Relaxed structures: F-43m ErNiSb(100) on P4/nmm SnO(001)

4 cells of ErNiSb(100) on 5 of SnO(001), with [01-1] along [120]; the film is strained by −4.0% and −4.0% in the plane and +2.2% along its normal. The learned potential PET-MAD placed the film on the substrate, for up to three pairs of terminations. DFT then relaxed up to 6 Å on each side of the interface, with the rest of the substrate held and the rest of the film rigid, and the same atoms of each slab alone.

The interface (32 Er, 32 Ni, 50 O, 32 Sb and 50 Sn atoms), relaxed in r2SCAN+rVV10:
196
Lattice="3.7972 7.5945 0 -7.5945 3.7972 0 0 0 64" pbc="T T F"
Sn -3.802 1.901 7.512
Sn -0.005 1.901 7.512
Sn -3.802 5.698 7.512
Sn -0.005 5.698 7.512
Sn -3.802 9.496 7.512
O -0.006 0.004 8.674
O -1.905 1.902 8.674
O -3.803 3.801 8.674
O -0.006 3.801 8.674
O -5.702 5.699 8.674
O -1.905 5.699 8.674
O 1.892 5.699 8.674
O -3.803 7.598 8.674
O -0.006 7.598 8.674
O -1.905 9.496 8.674
Sn -5.7 3.8 9.826
Sn -1.903 3.8 9.826
Sn 1.894 3.8 9.826
Sn -1.903 7.598 9.826
Sn 1.894 7.598 9.826
Sn -3.797 1.899 12.418
Sn 0 1.899 12.418
Sn -3.797 5.696 12.418
Sn 0 5.696 12.418
Sn -3.797 9.493 12.418
O 0 0 13.569
O -1.899 1.899 13.569
O -3.797 3.797 13.569
O 0 3.797 13.569
O -5.696 5.696 13.569
O -1.899 5.696 13.569
O 1.899 5.696 13.569
O -3.797 7.594 13.569
O 0 7.594 13.569
O -1.899 9.493 13.569
Sn -5.696 3.797 14.721
Sn -1.899 3.797 14.721
Sn 1.899 3.797 14.721
Sn -1.899 7.594 14.721
Sn 1.899 7.594 14.721
Sn -3.797 1.899 17.188
Sn 0 1.899 17.188
Sn -3.797 5.696 17.188
Sn 0 5.696 17.188
Sn -3.797 9.493 17.188
O 0 0 18.34
O -1.899 1.899 18.34
O -3.797 3.797 18.34
O 0 3.797 18.34
O -5.696 5.696 18.34
O -1.899 5.696 18.34
O 1.899 5.696 18.34
O -3.797 7.594 18.34
O 0 7.594 18.34
O -1.899 9.493 18.34
Sn -5.696 3.797 19.492
Sn -1.899 3.797 19.492
Sn 1.899 3.797 19.492
Sn -1.899 7.594 19.492
Sn 1.899 7.594 19.492
Sn -3.797 1.899 21.959
Sn 0 1.899 21.959
Sn -3.797 5.696 21.959
Sn 0 5.696 21.959
Sn -3.797 9.493 21.959
O 0 0 23.111
O -1.899 1.899 23.111
O -3.797 3.797 23.111
O 0 3.797 23.111
O -5.696 5.696 23.111
O -1.899 5.696 23.111
O 1.899 5.696 23.111
O -3.797 7.594 23.111
O 0 7.594 23.111
O -1.899 9.493 23.111
Sn -5.696 3.797 24.262
Sn -1.899 3.797 24.262
Sn 1.899 3.797 24.262
Sn -1.899 7.594 24.262
Sn 1.899 7.594 24.262
Sn -0.138 1.794 26.879
Sn -3.779 1.963 26.868
Sn -0.016 5.638 26.865
Sn -3.656 5.792 26.882
Sn -3.799 9.496 27.111
O -5.695 5.691 27.739
O -0.111 3.693 27.936
O 0 7.598 27.862
O -3.679 3.901 27.954
O -1.987 1.836 28.154
O 1.807 5.546 28.172
O -1.804 5.758 28.155
O -1.811 9.647 28.165
O -3.721 7.62 28.276
O 3.717 7.567 28.285
Sn 1.756 3.589 29.151
Sn -1.89 3.795 29.247
Sn -5.557 4.007 29.162
Sn -1.72 7.644 29.241
Sn 1.715 7.55 29.247
Ni -5.709 5.707 31.007
Ni -0.011 7.609 31.097
Er -0.146 2.936 32.476
Er -3.686 4.693 32.491
Sb -2.908 1.859 32.634
Sb -6.665 3.894 32.616
Sb -0.922 5.768 32.635
Er 1.984 6.607 32.564
Sb -4.759 7.531 32.616
Er -2.015 8.614 32.561
Ni -0.966 0.978 34.184
Ni -4.774 2.881 34.178
Ni 0.943 4.745 34.177
Ni -2.862 6.652 34.185
Er -2.875 1.909 35.788
Sb -0.028 2.87 35.751
Er -6.66 3.83 35.789
Sb -3.801 4.759 35.754
Er -0.955 5.72 35.788
Sb 1.895 6.655 35.767
Er -4.765 7.597 35.789
Sb -1.928 8.569 35.767
Ni -1.915 3.815 37.364
Ni -5.712 5.713 37.364
Ni -0.016 7.612 37.364
Ni -3.813 9.51 37.364
Sb -2.864 1.916 38.962
Er -0.016 2.865 38.962
Sb -6.661 3.815 38.962
Er -3.813 4.764 38.962
Sb -0.966 5.713 38.962
Er 1.882 6.662 38.962
Sb -4.763 7.612 38.962
Er -1.915 8.561 38.962
Ni -0.966 0.967 40.56
Ni -4.763 2.865 40.56
Ni 0.933 4.764 40.56
Ni -2.864 6.662 40.56
Er -2.864 1.916 42.158
Sb -0.016 2.865 42.158
Er -6.661 3.815 42.158
Sb -3.813 4.764 42.158
Er -0.966 5.713 42.158
Sb 1.882 6.662 42.158
Er -4.763 7.612 42.158
Sb -1.915 8.561 42.158
Ni -1.915 3.815 43.756
Ni -5.712 5.713 43.756
Ni -0.016 7.612 43.756
Ni -3.813 9.51 43.756
Sb -2.864 1.916 45.354
Er -0.016 2.865 45.354
Sb -6.661 3.815 45.354
Er -3.813 4.764 45.354
Sb -0.966 5.713 45.354
Er 1.882 6.662 45.354
Sb -4.763 7.612 45.354
Er -1.915 8.561 45.354
Ni -0.966 0.967 46.952
Ni -4.763 2.865 46.952
Ni 0.933 4.764 46.952
Ni -2.864 6.662 46.952
Er -2.864 1.916 48.55
Sb -0.016 2.865 48.55
Er -6.661 3.815 48.55
Sb -3.813 4.764 48.55
Er -0.966 5.713 48.55
Sb 1.882 6.662 48.55
Er -4.763 7.612 48.55
Sb -1.915 8.561 48.55
Ni -1.915 3.815 50.148
Ni -5.712 5.713 50.148
Ni -0.016 7.612 50.148
Ni -3.813 9.51 50.148
Sb -2.865 1.911 51.767
Er -0.018 2.87 51.758
Sb -6.656 3.823 51.766
Er -3.807 4.763 51.759
Sb -0.96 5.722 51.766
Er 1.889 6.662 51.759
Sb -4.763 7.607 51.767
Er -1.917 8.566 51.758
Ni -0.963 0.97 53.366
Ni -4.76 2.866 53.367
Ni 0.936 4.765 53.367
Ni -2.861 6.666 53.366
Er -2.894 1.851 55.009
Sb -0.032 2.88 54.993
Er -6.622 3.889 55.005
Sb -3.79 4.759 54.991
Er -0.926 5.788 55.005
Sb 1.906 6.658 54.991
Er -4.793 7.546 55.009
Sb -1.931 8.576 54.993
Ni -1.916 3.817 56.347
Ni -3.815 9.513 56.347

The strained slab of F-43m ErNiSb(100) alone (32 Er, 32 Ni and 32 Sb atoms), relaxed in r2SCAN+rVV10:
96
Lattice="3.7972 7.5945 0 -7.5945 3.7972 0 0 0 38.4" pbc="T T F"
Ni -5.711 5.716 6.735
Ni -0.016 7.615 6.735
Sb -2.863 1.922 8.004
Er -0.075 2.899 8.044
Sb -6.662 3.816 8.004
Er -3.754 4.738 8.044
Sb -0.966 5.715 8.004
Er 1.942 6.636 8.044
Sb -4.761 7.618 8.004
Er -1.974 8.595 8.044
Ni -0.965 0.97 9.651
Ni -4.762 2.869 9.651
Ni 0.934 4.767 9.651
Ni -2.864 6.666 9.651
Er -2.869 1.909 11.219
Sb -0.025 2.874 11.218
Er -6.656 3.829 11.219
Sb -3.803 4.763 11.218
Er -0.96 5.727 11.219
Sb 1.893 6.661 11.218
Er -4.767 7.605 11.219
Sb -1.924 8.569 11.218
Ni -1.914 3.818 12.81
Ni -5.711 5.717 12.81
Ni -0.015 7.615 12.81
Ni -3.813 9.514 12.81
Sb -2.863 1.919 14.408
Er -0.015 2.869 14.408
Sb -6.66 3.818 14.408
Er -3.813 4.767 14.408
Sb -0.965 5.717 14.408
Er 1.883 6.666 14.408
Sb -4.762 7.615 14.408
Er -1.914 8.565 14.408
Ni -0.965 0.97 16.006
Ni -4.762 2.869 16.006
Ni 0.934 4.767 16.006
Ni -2.863 6.666 16.006
Er -2.863 1.919 17.604
Sb -0.015 2.869 17.604
Er -6.66 3.818 17.604
Sb -3.813 4.767 17.604
Er -0.965 5.717 17.604
Sb 1.883 6.666 17.604
Er -4.762 7.615 17.604
Sb -1.914 8.565 17.604
Ni -1.914 3.818 19.202
Ni -5.711 5.717 19.202
Ni -0.015 7.615 19.202
Ni -3.813 9.514 19.202
Sb -2.863 1.919 20.8
Er -0.015 2.869 20.8
Sb -6.66 3.818 20.8
Er -3.813 4.767 20.8
Sb -0.965 5.717 20.8
Er 1.883 6.666 20.8
Sb -4.762 7.615 20.8
Er -1.914 8.565 20.8
Ni -0.965 0.97 22.398
Ni -4.762 2.869 22.398
Ni 0.934 4.767 22.398
Ni -2.863 6.666 22.398
Er -2.863 1.919 23.996
Sb -0.015 2.869 23.996
Er -6.66 3.818 23.996
Sb -3.813 4.767 23.996
Er -0.965 5.717 23.996
Sb 1.883 6.666 23.996
Er -4.762 7.615 23.996
Sb -1.914 8.565 23.996
Ni -1.914 3.818 25.594
Ni -5.711 5.717 25.594
Ni -0.015 7.615 25.594
Ni -3.813 9.514 25.594
Sb -2.864 1.915 27.213
Er -0.018 2.874 27.204
Sb -6.655 3.827 27.213
Er -3.806 4.767 27.205
Sb -0.959 5.726 27.213
Er 1.89 6.666 27.205
Sb -4.763 7.611 27.213
Er -1.916 8.57 27.204
Ni -0.962 0.973 28.812
Ni -4.759 2.87 28.814
Ni 0.936 4.769 28.814
Ni -2.861 6.669 28.812
Sb -0.031 2.884 30.44
Sb -3.789 4.763 30.437
Sb 1.907 6.661 30.437
Sb -1.93 8.579 30.44
Er -2.893 1.854 30.456
Er -6.621 3.893 30.451
Er -0.925 5.791 30.451
Er -4.792 7.55 30.456
Ni -1.915 3.821 31.794
Ni -3.814 9.517 31.794
